Relaxed structures from a DFT study of Y in place of Hf paired with a vacancy of O at the 180° domain wall on (100) in polar orthorhombic (Pca21) HfO2

They can include metastable forms and reference structures, such as a clean host or a free molecule. Learned potentials proposed many of the starting structures, and made any amorphous part.

The defect with the wall at one place (Hf63O127Y, charge +1), relaxed in r2SCAN+rVV10:
191
Lattice="5.0433 5.0175 0 -5.0433 5.0175 0 0.0001 -0.3324 41.897" pbc="T T T"
O -1.274 3.886 0.119
O 3.77 3.886 0.119
O -3.834 6.08 0.489
O 1.209 6.08 0.489
Hf -0.187 2.429 1.138
Hf -0.187 7.446 1.138
Hf -2.67 4.755 1.466
Hf 2.373 4.755 1.466
O -1.015 5.85 2.1
O 4.028 5.85 2.1
O 1.092 3.409 2.494
O 1.092 8.426 2.494
O -1.432 3.428 2.729
O -1.432 8.445 2.729
O -3.458 5.795 3.198
O 1.586 5.795 3.198
Hf -0.186 4.802 3.751
Hf -0.186 9.819 3.751
Hf 2.348 2.436 4.082
Hf 2.347 7.454 4.082
O -0.896 1.458 4.66
O -0.896 6.476 4.66
O 1.092 3.818 5.13
O 1.092 8.836 5.131
O -1.433 3.827 5.333
O 3.61 3.827 5.333
O -3.406 6.487 5.849
O 1.638 6.487 5.849
Hf -0.172 2.471 6.365
Hf -0.172 7.489 6.365
Hf -2.689 4.801 6.698
Hf 2.354 4.801 6.698
O -0.875 5.798 7.253
O 4.169 5.797 7.252
O 1.095 3.45 7.765
O 1.094 8.467 7.766
O -1.425 3.442 7.947
O -1.425 8.46 7.946
O -3.384 5.801 8.478
O 1.659 5.801 8.477
Hf -0.168 4.826 8.975
Hf 4.875 4.826 8.975
Hf 2.353 2.487 9.313
Hf 2.353 7.504 9.314
O -0.859 1.508 9.865
O -0.861 6.524 9.867
O -3.945 3.861 10.387
O 1.098 3.86 10.386
O -1.425 3.868 10.562
O 3.618 3.869 10.559
O -3.381 6.536 11.101
O 1.662 6.535 11.1
Hf -0.163 2.502 11.586
Hf -0.164 7.521 11.586
Hf -2.686 4.836 11.926
Hf 2.357 4.833 11.926
O -0.862 0.809 12.48
O -0.861 5.829 12.484
O 1.096 3.481 13.004
O 1.096 8.5 13.006
O -1.421 3.475 13.179
O -1.423 8.484 13.178
O -3.375 5.829 13.724
O 1.667 5.835 13.718
Hf -0.162 4.855 14.198
Hf 4.877 4.858 14.2
Hf 2.356 2.516 14.544
Hf 2.357 7.546 14.534
O -0.855 1.545 15.098
O -0.859 6.542 15.12
O -3.942 3.896 15.622
O 1.101 3.886 15.607
O -1.427 3.911 15.809
O 3.623 3.905 15.777
O 1.656 6.571 16.328
O 1.677 1.548 16.373
Hf -0.164 2.532 16.819
Hf -0.15 7.554 16.801
Hf 2.357 4.884 17.126
Hf -2.676 4.854 17.184
O -0.881 0.863 17.724
O -0.881 5.895 17.815
O 1.103 3.534 18.199
O 1.122 8.518 18.226
O 3.656 3.523 18.343
O -1.398 3.505 18.418
O 1.661 5.806 18.976
O -3.407 5.868 19.061
Hf -0.16 4.842 19.483
Hf 4.866 4.898 19.462
Hf 2.449 2.594 19.624
Hf -2.672 2.518 19.785
O -0.835 1.518 20.404
O -1.101 6.453 20.473
O -3.974 3.861 20.801
O 1.131 3.539 20.898
O -1.386 3.852 20.982
O 3.6 3.909 20.978
O 1.561 6.509 21.487
Hf -0.162 7.617 22.114
Hf -0.318 2.633 22.221
Y -2.672 4.934 22.391
Hf 2.332 4.881 22.422
O -0.927 0.861 22.917
O -0.799 5.96 23.027
O 1.033 3.608 23.447
O 1.035 8.531 23.53
O 3.563 3.562 23.644
O -1.457 3.571 23.685
O -3.603 6.125 23.971
O 1.686 5.902 24.151
Hf 4.827 4.954 24.718
Hf -0.161 5.006 24.758
Hf -2.747 2.591 25.083
Hf 2.293 2.605 25.06
O -0.966 1.604 25.595
O -0.999 6.629 25.612
O -3.975 4.002 26.075
O 1.074 3.964 26.08
O -1.449 3.989 26.304
O 3.587 4.006 26.296
O 1.476 1.53 26.66
O 1.431 6.552 26.679
Hf -0.17 2.639 27.341
Hf -0.19 7.689 27.351
Hf -2.727 4.972 27.677
Hf 2.302 4.976 27.68
O -1.357 1.334 28.291
O -1.344 6.354 28.303
O 1.227 3.508 28.677
O 1.226 8.529 28.679
O -1.272 3.784 28.918
O 3.765 3.793 28.917
O -3.767 5.984 29.266
O 1.286 5.976 29.281
Hf -2.356 2.327 29.962
Hf -2.359 7.345 29.961
Hf -4.909 4.654 30.291
Hf 0.129 4.652 30.289
O -1.532 5.742 30.886
O 3.52 5.745 30.887
O 1.411 3.304 31.293
O 1.412 8.321 31.293
O -1.107 3.328 31.532
O -1.106 8.344 31.529
O 0.928 0.679 31.98
O 0.925 5.696 31.983
Hf -2.348 4.698 32.577
Hf 2.694 4.699 32.575
Hf 0.164 2.331 32.905
Hf 0.164 7.349 32.905
O -1.628 6.369 33.455
O 3.414 6.369 33.455
O -3.623 3.716 33.924
O 1.42 3.716 33.924
O -1.097 3.716 34.142
O 3.946 3.717 34.14
O 0.894 1.357 34.626
O 0.893 6.375 34.627
Hf -2.355 2.369 35.195
Hf -2.354 7.387 35.194
Hf -4.876 4.7 35.52
Hf 0.167 4.701 35.52
O -1.628 5.709 36.06
O 3.416 5.709 36.061
O -3.616 3.35 36.554
O 1.427 3.35 36.553
O -1.097 3.355 36.772
O -1.097 8.372 36.771
O 0.9 0.702 37.232
O 0.9 5.72 37.232
Hf -2.351 4.738 37.81
Hf 2.693 4.738 37.81
Hf 0.182 2.369 38.138
Hf 0.182 7.387 38.138
O -1.584 1.374 38.705
O -1.584 6.392 38.705
O -3.615 3.741 39.164
O 1.428 3.741 39.164
O -1.096 3.763 39.404
O 3.947 3.764 39.404
O 1.014 1.32 39.797
O 1.014 6.338 39.797
Hf -2.376 2.416 40.425
Hf 2.667 2.416 40.425
Hf -4.86 4.743 40.752
Hf 0.183 4.743 40.752
O -1.212 1.092 41.41
O -1.212 6.11 41.41
O 1.269 3.286 41.777
O 1.269 8.304 41.777
